Relaxed structures from a DFT study of CO adsorbed on Mo(110) precovered with 12.5 CO per nm²

They can include metastable forms and reference structures, such as a clean host or a free molecule. Learned potentials proposed many of the starting structures, and made any amorphous part.

A slab (C15Mo64O15), relaxed in rev-vdW-DF2 with the first 32 atoms held:
94
Lattice="10.9074 0 0 -3.6358 10.2836 0 0 0 22.5" pbc="T T F"
Mo 0 0 6
Mo 2.727 0 6
Mo 5.454 0 6
Mo 8.181 0 6
Mo -0.909 2.571 6
Mo 1.818 2.571 6
Mo 4.545 2.571 6
Mo 7.272 2.571 6
Mo -1.818 5.142 6
Mo 0.909 5.142 6
Mo 3.636 5.142 6
Mo 6.363 5.142 6
Mo -2.727 7.713 6
Mo 0 7.713 6
Mo 2.727 7.713 6
Mo 5.454 7.713 6
Mo 0.909 1.285 8.226
Mo 3.636 1.285 8.226
Mo 6.363 1.285 8.226
Mo 9.089 1.285 8.226
Mo 0 3.856 8.226
Mo 2.727 3.856 8.226
Mo 5.454 3.856 8.226
Mo 8.181 3.856 8.226
Mo -0.909 6.427 8.226
Mo 1.818 6.427 8.226
Mo 4.545 6.427 8.226
Mo 7.272 6.427 8.226
Mo -1.818 8.998 8.226
Mo 0.909 8.998 8.226
Mo 3.636 8.998 8.226
Mo 6.363 8.998 8.226
Mo 5.46 -0.001 10.449
Mo -0.893 2.561 10.445
Mo 1.822 2.568 10.45
Mo 4.547 2.572 10.441
Mo 0.914 5.139 10.446
Mo 6.349 5.154 10.438
Mo -2.725 7.713 10.443
Mo 0.005 7.71 10.449
Mo -0.902 10.281 10.449
Mo 4.551 10.282 10.446
Mo 0.006 -0.001 10.45
Mo 7.282 2.59 10.465
Mo 3.639 5.141 10.453
Mo 9.077 5.129 10.465
Mo 2.736 7.709 10.453
Mo 5.457 7.713 10.453
Mo 8.159 3.877 12.611
Mo 0.906 1.293 12.69
Mo 3.63 1.29 12.686
Mo 6.363 1.292 12.686
Mo 9.085 1.296 12.678
Mo -0.006 3.864 12.677
Mo 2.728 3.857 12.685
Mo 5.477 3.863 12.683
Mo -0.91 6.43 12.686
Mo 1.827 6.425 12.686
Mo 4.561 6.422 12.693
Mo 7.279 6.413 12.684
Mo -1.819 9.01 12.687
Mo 0.916 8.998 12.687
Mo 3.646 8.998 12.686
Mo 6.368 9.005 12.686
C 0.058 1.9 14.441
C 8.215 1.983 14.382
C -0.922 4.47 14.388
C 5.516 1.795 14.463
C 2.806 1.865 14.456
C 1.99 4.449 14.488
C 1.071 7.008 14.48
C 3.825 6.952 14.512
C -1.657 7.071 14.465
C 2.851 9.529 14.479
C 5.57 9.529 14.485
C -2.628 9.603 14.457
C 0.112 9.575 14.464
C 4.958 4.41 14.575
C 6.6 6.754 14.574
O 8.036 2.274 15.498
O -1.241 4.545 15.508
O 5.355 1.858 15.613
O -0.11 2.019 15.587
O 2.643 1.961 15.604
O 1.81 4.55 15.632
O 0.93 7.123 15.627
O -1.766 7.205 15.615
O 2.698 9.627 15.627
O -2.772 9.727 15.605
O -0.039 9.684 15.611
O 5.416 9.673 15.628
O 4.813 4.521 15.718
O 6.449 6.867 15.716
O 3.678 7.058 15.658

A slab (C15Mo64O15), relaxed in rev-vdW-DF2 with the first 32 atoms held:
94
Lattice="10.9074 0 0 -3.6358 10.2836 0 0 0 22.5" pbc="T T F"
Mo 0 0 6
Mo 2.727 0 6
Mo 5.454 0 6
Mo 8.181 0 6
Mo -0.909 2.571 6
Mo 1.818 2.571 6
Mo 4.545 2.571 6
Mo 7.272 2.571 6
Mo -1.818 5.142 6
Mo 0.909 5.142 6
Mo 3.636 5.142 6
Mo 6.363 5.142 6
Mo -2.727 7.713 6
Mo 0 7.713 6
Mo 2.727 7.713 6
Mo 5.454 7.713 6
Mo 0.909 1.285 8.226
Mo 3.636 1.285 8.226
Mo 6.363 1.285 8.226
Mo 9.089 1.285 8.226
Mo 0 3.856 8.226
Mo 2.727 3.856 8.226
Mo 5.454 3.856 8.226
Mo 8.181 3.856 8.226
Mo -0.909 6.427 8.226
Mo 1.818 6.427 8.226
Mo 4.545 6.427 8.226
Mo 7.272 6.427 8.226
Mo -1.818 8.998 8.226
Mo 0.909 8.998 8.226
Mo 3.636 8.998 8.226
Mo 6.363 8.998 8.226
Mo -0.893 2.559 10.446
Mo 4.547 2.57 10.443
Mo 0.914 5.137 10.446
Mo 6.349 5.152 10.438
Mo -2.725 7.711 10.442
Mo 0.005 7.707 10.45
Mo -0.902 10.279 10.45
Mo 1.825 10.281 10.45
Mo 4.551 10.28 10.446
Mo 1.822 2.566 10.45
Mo 7.282 2.587 10.465
Mo 3.639 5.139 10.454
Mo 9.077 5.127 10.465
Mo 2.736 7.707 10.453
Mo 5.457 7.71 10.454
Mo -3.63 10.281 10.45
Mo 8.159 3.871 12.611
Mo 0.906 1.287 12.69
Mo 3.629 1.285 12.687
Mo 6.364 1.287 12.687
Mo 9.085 1.291 12.678
Mo -0.007 3.859 12.678
Mo 2.727 3.852 12.686
Mo 5.475 3.857 12.684
Mo -0.91 6.426 12.687
Mo 1.827 6.42 12.687
Mo 4.56 6.416 12.694
Mo 7.279 6.407 12.684
Mo -1.819 9.005 12.687
Mo 0.916 8.993 12.687
Mo 3.646 8.992 12.687
Mo 6.368 8.999 12.686
C 0.057 1.888 14.443
C 8.215 1.962 14.388
C -0.93 4.456 14.387
C 5.517 1.78 14.467
C 2.806 1.853 14.459
C 1.982 4.434 14.488
C 3.825 6.936 14.515
C 1.07 6.996 14.482
C -1.657 7.061 14.467
C 2.851 9.514 14.482
C 5.57 9.505 14.489
C -2.629 9.592 14.459
C 0.112 9.562 14.467
C 4.945 4.389 14.577
C 6.6 6.723 14.579
O 8.038 2.244 15.506
O -1.256 4.529 15.506
O 5.356 1.839 15.617
O 2.643 1.948 15.607
O -0.11 2.006 15.589
O 1.799 4.533 15.632
O 0.929 7.109 15.63
O -1.766 7.192 15.617
O 2.698 9.609 15.63
O 5.416 9.644 15.633
O -2.772 9.715 15.607
O -0.04 9.67 15.614
O 4.796 4.496 15.72
O 6.45 6.827 15.721
O 3.678 7.041 15.661

A slab (C15Mo64O15), relaxed in rev-vdW-DF2 with the first 32 atoms held:
94
Lattice="10.9074 0 0 -3.6358 10.2836 0 0 0 22.5" pbc="T T F"
Mo 0 0 6
Mo 2.727 0 6
Mo 5.454 0 6
Mo 8.181 0 6
Mo -0.909 2.571 6
Mo 1.818 2.571 6
Mo 4.545 2.571 6
Mo 7.272 2.571 6
Mo -1.818 5.142 6
Mo 0.909 5.142 6
Mo 3.636 5.142 6
Mo 6.363 5.142 6
Mo -2.727 7.713 6
Mo 0 7.713 6
Mo 2.727 7.713 6
Mo 5.454 7.713 6
Mo 0.909 1.285 8.226
Mo 3.636 1.285 8.226
Mo 6.363 1.285 8.226
Mo 9.089 1.285 8.226
Mo 0 3.856 8.226
Mo 2.727 3.856 8.226
Mo 5.454 3.856 8.226
Mo 8.181 3.856 8.226
Mo -0.909 6.427 8.226
Mo 1.818 6.427 8.226
Mo 4.545 6.427 8.226
Mo 7.272 6.427 8.226
Mo -1.818 8.998 8.226
Mo 0.909 8.998 8.226
Mo 3.636 8.998 8.226
Mo 6.363 8.998 8.226
Mo 8.165 0.01 10.438
Mo -0.908 2.57 10.441
Mo 1.821 2.566 10.449
Mo -1.813 5.14 10.45
Mo 0.915 5.138 10.449
Mo 3.641 5.139 10.449
Mo 6.368 5.139 10.446
Mo -2.712 7.701 10.445
Mo 2.728 7.713 10.443
Mo -0.906 10.279 10.445
Mo 4.552 2.565 10.453
Mo 7.274 2.569 10.453
Mo 0.003 7.709 10.45
Mo 5.463 7.729 10.465
Mo 1.82 10.281 10.453
Mo 7.258 10.269 10.465
Mo 6.338 9.014 12.611
Mo 0.905 1.286 12.685
Mo 3.641 1.279 12.686
Mo 6.375 1.275 12.693
Mo 9.092 1.262 12.683
Mo -0.005 3.862 12.686
Mo 2.732 3.853 12.686
Mo 5.462 3.851 12.686
Mo 8.183 3.857 12.685
Mo -0.915 6.43 12.689
Mo 1.808 6.426 12.686
Mo 4.544 6.43 12.686
Mo 7.265 6.432 12.678
Mo -1.829 9.002 12.678
Mo 0.905 8.994 12.685
Mo 3.652 8.997 12.685
C -1.768 7.031 14.441
C 6.392 7.09 14.391
C -2.771 9.595 14.379
C 5.637 1.804 14.511
C 0.156 1.925 14.464
C 2.883 1.86 14.479
C 1.926 4.427 14.464
C 4.665 4.382 14.479
C 7.385 4.35 14.491
C -0.816 4.453 14.457
C 3.695 6.933 14.463
C 0.981 6.998 14.456
C 0.138 9.576 14.481
C 8.414 1.558 14.581
C 3.088 9.532 14.568
O 6.216 7.364 15.511
O -3.107 9.667 15.495
O 2.741 1.974 15.627
O 0.044 2.055 15.614
O 1.774 4.535 15.611
O 4.511 4.48 15.626
O 7.231 4.485 15.635
O -0.959 4.577 15.604
O 3.533 6.993 15.613
O 0.818 7.095 15.604
O -1.935 7.152 15.587
O -0.051 9.674 15.623
O 8.262 1.654 15.723
O 5.489 1.91 15.657
O 2.929 9.637 15.709

A slab (C15Mo64O15), relaxed in rev-vdW-DF2 with the first 32 atoms held:
94
Lattice="10.9074 0 0 -3.6358 10.2836 0 0 0 22.5" pbc="T T F"
Mo 0 0 6
Mo 2.727 0 6
Mo 5.454 0 6
Mo 8.181 0 6
Mo -0.909 2.571 6
Mo 1.818 2.571 6
Mo 4.545 2.571 6
Mo 7.272 2.571 6
Mo -1.818 5.142 6
Mo 0.909 5.142 6
Mo 3.636 5.142 6
Mo 6.363 5.142 6
Mo -2.727 7.713 6
Mo 0 7.713 6
Mo 2.727 7.713 6
Mo 5.454 7.713 6
Mo 0.909 1.285 8.226
Mo 3.636 1.285 8.226
Mo 6.363 1.285 8.226
Mo 9.089 1.285 8.226
Mo 0 3.856 8.226
Mo 2.727 3.856 8.226
Mo 5.454 3.856 8.226
Mo 8.181 3.856 8.226
Mo -0.909 6.427 8.226
Mo 1.818 6.427 8.226
Mo 4.545 6.427 8.226
Mo 7.272 6.427 8.226
Mo -1.818 8.998 8.226
Mo 0.909 8.998 8.226
Mo 3.636 8.998 8.226
Mo 6.363 8.998 8.226
Mo 2.712 0.01 10.438
Mo 4.546 2.569 10.442
Mo 7.276 2.566 10.449
Mo -1.812 5.139 10.449
Mo 0.914 5.139 10.446
Mo 3.641 5.14 10.45
Mo 6.369 5.137 10.449
Mo -2.725 7.712 10.443
Mo 2.742 7.701 10.445
Mo 4.549 10.279 10.446
Mo -0.901 2.565 10.453
Mo 1.82 2.569 10.453
Mo 0.009 7.729 10.465
Mo 5.457 7.708 10.45
Mo -3.634 10.281 10.453
Mo 1.804 10.269 10.465
Mo 0.884 9.013 12.611
Mo 0.922 1.274 12.693
Mo 3.64 1.263 12.683
Mo 6.359 1.285 12.685
Mo 9.096 1.278 12.686
Mo 0.008 3.85 12.686
Mo 2.73 3.857 12.685
Mo 5.449 3.863 12.686
Mo 8.186 3.852 12.686
Mo -0.91 6.429 12.686
Mo 1.811 6.433 12.678
Mo 4.539 6.43 12.69
Mo 7.262 6.427 12.686
Mo -1.8 8.998 12.684
Mo 3.626 9.001 12.678
Mo 6.36 8.994 12.685
C 3.686 7.03 14.441
C 0.937 7.098 14.388
C 2.692 9.597 14.382
C 0.185 1.796 14.513
C 5.611 1.923 14.464
C 8.338 1.857 14.48
C -0.789 4.374 14.48
C 1.93 4.356 14.489
C 7.379 4.423 14.464
C 4.637 4.452 14.457
C -1.76 6.923 14.465
C 6.435 6.996 14.456
C 5.602 9.575 14.484
C 2.96 1.567 14.579
C -2.349 9.528 14.573
O 0.76 7.377 15.507
O 2.36 9.669 15.499
O 8.196 1.97 15.627
O 5.499 2.054 15.614
O -0.943 4.47 15.628
O 1.775 4.493 15.633
O 7.226 4.531 15.611
O 4.494 4.575 15.605
O -1.922 6.983 15.614
O 3.518 7.15 15.587
O 6.271 7.091 15.604
O 5.415 9.673 15.627
O 2.809 1.666 15.722
O 0.037 1.901 15.659
O -2.504 9.633 15.715

A slab (C15Mo64O15), relaxed in rev-vdW-DF2 with the first 32 atoms held:
94
Lattice="10.9074 0 0 -3.6358 10.2836 0 0 0 22.5" pbc="T T F"
Mo 0 0 6
Mo 2.727 0 6
Mo 5.454 0 6
Mo 8.181 0 6
Mo -0.909 2.571 6
Mo 1.818 2.571 6
Mo 4.545 2.571 6
Mo 7.272 2.571 6
Mo -1.818 5.142 6
Mo 0.909 5.142 6
Mo 3.636 5.142 6
Mo 6.363 5.142 6
Mo -2.727 7.713 6
Mo 0 7.713 6
Mo 2.727 7.713 6
Mo 5.454 7.713 6
Mo 0.909 1.285 8.226
Mo 3.636 1.285 8.226
Mo 6.363 1.285 8.226
Mo 9.089 1.285 8.226
Mo 0 3.856 8.226
Mo 2.727 3.856 8.226
Mo 5.454 3.856 8.226
Mo 8.181 3.856 8.226
Mo -0.909 6.427 8.226
Mo 1.818 6.427 8.226
Mo 4.545 6.427 8.226
Mo 7.272 6.427 8.226
Mo -1.818 8.998 8.226
Mo 0.909 8.998 8.226
Mo 3.636 8.998 8.226
Mo 6.363 8.998 8.226
Mo 2.723 0.005 10.446
Mo 1.815 2.575 10.45
Mo 4.529 2.582 10.445
Mo 9.997 2.572 10.442
Mo 0.903 5.146 10.449
Mo 6.358 5.145 10.446
Mo 9.084 5.144 10.449
Mo -0.004 7.718 10.449
Mo 2.726 7.715 10.442
Mo 4.559 10.274 10.438
Mo 5.467 0.015 10.465
Mo 10.905 0.002 10.453
Mo 7.263 2.554 10.465
Mo 3.631 5.144 10.45
Mo 5.451 7.715 10.453
Mo 8.173 7.719 10.453
Mo 6.387 1.27 12.611
Mo 0.911 1.29 12.685
Mo 3.645 1.283 12.678
Mo 9.071 1.285 12.683
Mo 0.009 3.857 12.686
Mo 2.733 3.854 12.689
Mo 5.461 3.85 12.677
Mo 8.182 3.855 12.686
Mo -0.914 6.433 12.687
Mo 1.822 6.421 12.686
Mo 4.543 6.426 12.685
Mo 7.264 6.433 12.686
Mo -1.824 9.005 12.686
Mo 0.913 9 12.686
Mo 3.632 9.018 12.684
Mo 6.35 9.009 12.693
C 4.57 0.685 14.386
C 6.336 3.176 14.384
C 3.586 3.254 14.441
C 1.659 0.707 14.486
C 0.837 3.289 14.457
C 9.034 3.361 14.464
C 2.636 5.834 14.457
C -0.105 5.864 14.465
C 5.345 5.915 14.486
C 8.064 5.91 14.48
C -1.063 8.43 14.48
C 1.665 8.365 14.464
C 7.09 8.488 14.512
C 9.602 0.75 14.575
C 4.316 8.695 14.575
O 4.896 0.613 15.504
O 6.514 2.892 15.502
O 1.842 0.608 15.63
O 3.754 3.136 15.587
O 1.002 3.195 15.604
O 9.196 3.3 15.614
O 2.781 5.711 15.605
O 0.048 5.756 15.612
O 5.5 5.775 15.629
O 8.218 5.815 15.627
O 1.775 8.234 15.614
O -0.92 8.317 15.627
O 9.752 0.642 15.718
O 7.239 8.384 15.658
O 4.468 8.589 15.717
